Relaxed structures: Fd-3m Si(100) on P4/nmm WO3(001)

2 cells of Si(100) on 1 of WO3(001), with [010] along [100]; the film is strained by −2.4% and −2.4% in the plane and +2.1% along its normal. The learned potential PET-MAD placed the film on the substrate, for up to three pairs of terminations. DFT then relaxed up to 6 Å on each side of the interface, with the rest of the substrate held and the rest of the film rigid, and the same atoms of each slab alone.

The strained slab of Fd-3m Si(100) alone (H4Si34), relaxed in r2SCAN+rVV10:
38
Lattice="5.3025 0 0 0 5.3025 0 0 0 38.4" pbc="T T F"
Si 0.151 2.792 7.411
Si 1.717 4.357 8.107
Si 1.03 1.146 8.865
Si 3.808 3.669 8.866
Si 2.472 2.328 10.281
Si 4.993 5.11 10.28
Si 1.093 3.73 11.611
Si 3.744 1.079 11.743
Si 5.071 2.403 13.061
Si 2.419 5.054 13.061
Si 1.094 1.077 14.447
Si 3.745 3.729 14.447
Si 2.419 2.403 15.834
Si 5.071 5.054 15.834
Si 3.745 1.077 17.22
Si 1.094 3.729 17.22
Si 5.071 2.403 18.607
Si 2.419 5.054 18.607
Si 1.094 1.077 19.993
Si 3.745 3.729 19.993
Si 2.419 2.403 21.38
Si 5.071 5.054 21.38
Si 3.745 1.077 22.766
Si 1.094 3.729 22.766
Si 5.071 2.403 24.152
Si 2.419 5.054 24.152
Si 1.096 1.08 25.533
Si 3.747 3.732 25.533
Si 2.442 2.387 26.917
Si 5.093 5.038 26.917
Si 3.771 1.061 28.298
Si 1.119 3.713 28.298
Si 4.859 2.624 29.617
Si 2.208 5.276 29.617
H 1.163 1.012 29.808
H 3.815 3.663 29.808
H 5.228 2.26 31.007
H 2.576 4.911 31.007
